Relaxed structures: R32 Ni3Se2(10-11) on Im-3m W(100)

5 cells of Ni3Se2(10-11) on 9 of W(100), with [2-31-1] along [001]; the film is strained by +1.7% and +0.6% in the plane and −1.0% along its normal. The learned potential PET-MAD placed the film on the substrate, for up to three pairs of terminations. DFT then relaxed up to 6 Å on each side of the interface, with the rest of the substrate held and the rest of the film rigid, and the same atoms of each slab alone.

The interface (45 Ni, 30 Se and 72 W atoms), relaxed in r2SCAN+rVV10:
147
Lattice="9.4765 0 0 0 9.4765 0 0 0 38.4" pbc="T T F"
W 1.586 1.579 7.601
W 4.745 1.579 7.601
W 7.904 1.579 7.601
W 1.586 4.738 7.601
W 4.745 4.738 7.601
W 7.904 4.738 7.601
W 1.586 7.897 7.601
W 4.745 7.897 7.601
W 7.904 7.897 7.601
W 0.002 0.001 8.996
W 3.161 0.001 8.996
W 6.32 0.001 8.996
W 0.002 3.159 8.996
W 3.161 3.159 8.996
W 6.32 3.159 8.996
W 0.002 6.318 8.996
W 3.161 6.318 8.996
W 6.32 6.318 8.996
W 1.58 1.579 10.646
W 4.739 1.579 10.646
W 7.898 1.579 10.646
W 1.58 4.738 10.646
W 4.739 4.738 10.646
W 7.898 4.738 10.646
W 1.58 7.897 10.646
W 4.739 7.897 10.646
W 7.898 7.897 10.646
W 0 0 12.19
W 3.159 0 12.19
W 6.318 0 12.19
W 0 3.159 12.19
W 3.159 3.159 12.19
W 6.318 3.159 12.19
W 0 6.318 12.19
W 3.159 6.318 12.19
W 6.318 6.318 12.19
W 1.577 1.58 13.777
W 4.738 1.582 13.776
W 7.897 1.582 13.784
W 1.576 4.736 13.784
W 4.739 4.737 13.789
W 7.892 4.736 13.791
W 1.58 7.889 13.774
W 4.739 7.893 13.775
W 7.896 7.895 13.783
W 6.318 0.002 15.34
W 9.475 6.311 15.344
W 0.009 9.471 15.33
W 3.151 9.469 15.319
W 3.146 3.169 15.351
W 6.307 3.153 15.363
W 9.465 3.165 15.353
W 3.164 6.301 15.351
W 6.325 6.328 15.359
W 4.699 1.549 16.908
W 1.601 1.571 16.923
W 7.907 1.568 16.948
W 1.587 7.877 16.941
W 4.726 7.901 16.93
W 7.919 7.938 16.934
W 1.571 4.737 16.953
W 4.747 4.73 16.969
W 7.875 4.738 16.966
W 0.097 0.025 18.43
W 9.439 6.319 18.43
W 6.264 0.037 18.497
W 6.168 2.968 18.466
W 3.159 3.12 18.497
W 9.441 3.142 18.464
W 3.194 6.279 18.476
W 6.375 6.567 18.471
W 3.129 9.402 18.495
Ni 7.585 4.519 19.648
Ni 1.461 4.748 19.731
Ni 5.077 5.006 19.654
Ni 7.792 1.648 19.865
Ni 8.437 8.059 20.067
Se 0.895 1.627 20.295
Ni 3.09 1.288 20.517
Se 6.238 8.119 20.535
Se 4.548 3.037 20.603
Se 3.037 7.325 20.737
Ni 5.531 0.954 20.881
Se 9.03 5.756 20.93
Ni 1.398 8.938 20.886
Ni 9.203 3.38 21.209
Ni 3.325 5.042 21.329
Se 7.276 2.253 22.22
Ni 7.251 4.62 22.218
Ni 9.189 1.01 22.275
Ni 1.432 6.519 22.355
Ni 5.01 8.114 22.417
Se 9.236 8.225 22.387
Se 5.271 5.784 22.549
Se 3.47 0.355 22.564
Ni 3.484 2.697 22.591
Se 1.604 4.083 22.554
Ni 6.789 3.213 24.425
Se 8.168 5.15 24.426
Se 6.236 8.885 24.415
Se 0.588 1.392 24.464
Ni 1.048 5.149 24.515
Ni 4.82 6.939 24.523
Se 2.464 7.051 24.454
Ni 8.615 8.98 24.483
Ni 2.935 1.348 24.557
Se 4.461 3.271 24.557
Ni 5.293 1.34 25.523
Ni 9.084 3.236 25.523
Ni 3.398 5.131 25.523
Ni 7.189 7.026 25.523
Ni 1.503 8.922 25.523
Se 3.408 0.347 26.575
Ni 9.106 0.861 26.556
Se 7.199 2.243 26.575
Ni 3.42 2.756 26.556
Se 1.513 4.138 26.575
Ni 7.21 4.652 26.556
Se 5.303 6.033 26.575
Ni 1.525 6.547 26.556
Se 9.094 7.929 26.575
Ni 5.315 8.442 26.556
Ni 2.963 1.34 28.607
Se 0.594 1.456 28.593
Ni 6.754 3.235 28.607
Se 4.385 3.351 28.593
Ni 1.068 5.131 28.607
Se 8.175 5.246 28.593
Ni 4.859 7.026 28.607
Se 2.489 7.142 28.593
Ni 8.649 8.921 28.607
Se 6.28 9.037 28.593
Ni 5.284 1.461 29.693
Ni 9.075 3.356 29.693
Ni 3.389 5.251 29.693
Ni 7.18 7.147 29.693
Ni 1.494 9.042 29.693
Ni 8.92 0.98 30.512
Ni 3.234 2.875 30.512
Ni 7.024 4.77 30.512
Ni 1.339 6.666 30.512
Ni 5.129 8.561 30.512
Se 3.383 0.557 30.822
Se 7.173 2.452 30.822
Se 1.487 4.348 30.822
Se 5.278 6.243 30.822
Se 9.069 8.138 30.822

The strained slab of R32 Ni3Se2(10-11) alone (45 Ni and 30 Se atoms), relaxed in r2SCAN+rVV10:
75
Lattice="9.4765 0 0 0 9.4765 0 0 0 24" pbc="T T F"
Se 0.425 1.181 6.72
Se 4.216 3.077 6.72
Se 8.006 4.972 6.72
Se 2.32 6.868 6.72
Se 6.111 8.763 6.72
Ni 2.724 1.291 6.996
Ni 6.515 3.186 6.995
Ni 0.829 5.081 6.996
Ni 4.619 6.977 6.996
Ni 8.41 8.872 6.996
Ni 5.198 1.211 7.829
Ni 8.988 3.107 7.829
Ni 3.302 5.002 7.829
Ni 7.093 6.897 7.829
Ni 1.407 8.793 7.829
Se 3.341 0.234 8.937
Ni 9.069 0.791 8.907
Se 7.132 2.129 8.937
Ni 3.383 2.686 8.907
Se 1.446 4.024 8.937
Ni 7.174 4.581 8.907
Se 5.237 5.92 8.937
Ni 1.488 6.477 8.907
Se 9.027 7.815 8.937
Ni 5.279 8.372 8.907
Se 0.566 1.33 10.948
Se 4.356 3.226 10.948
Se 8.147 5.121 10.948
Se 2.461 7.016 10.948
Se 6.252 8.912 10.948
Ni 2.925 1.299 10.972
Ni 6.715 3.194 10.972
Ni 1.029 5.09 10.972
Ni 4.82 6.985 10.972
Ni 8.611 8.88 10.972
Ni 5.27 1.309 12.002
Ni 9.061 3.204 12.002
Ni 3.375 5.1 12.002
Ni 7.166 6.995 12.002
Ni 1.48 8.89 12.002
Ni 9.083 0.83 13.035
Ni 3.397 2.725 13.035
Ni 7.188 4.62 13.035
Ni 1.502 6.516 13.035
Ni 5.292 8.411 13.035
Se 3.385 0.316 13.054
Se 7.176 2.211 13.054
Se 1.49 4.107 13.054
Se 5.28 6.002 13.054
Se 9.071 7.897 13.054
Ni 2.94 1.309 15.086
Se 0.571 1.424 15.072
Ni 6.731 3.204 15.086
Se 4.362 3.32 15.072
Ni 1.045 5.099 15.086
Se 8.152 5.215 15.072
Ni 4.836 6.995 15.086
Se 2.466 7.11 15.072
Ni 8.626 8.89 15.086
Se 6.257 9.006 15.072
Ni 5.261 1.429 16.172
Ni 9.052 3.325 16.172
Ni 3.366 5.22 16.172
Ni 7.157 7.115 16.172
Ni 1.471 9.011 16.172
Ni 8.897 0.948 16.992
Ni 3.211 2.844 16.992
Ni 7.001 4.739 16.992
Ni 1.316 6.634 16.992
Ni 5.106 8.53 16.992
Se 3.36 0.526 17.301
Se 7.15 2.421 17.301
Se 1.464 4.316 17.301
Se 5.255 6.212 17.301
Se 9.046 8.107 17.301
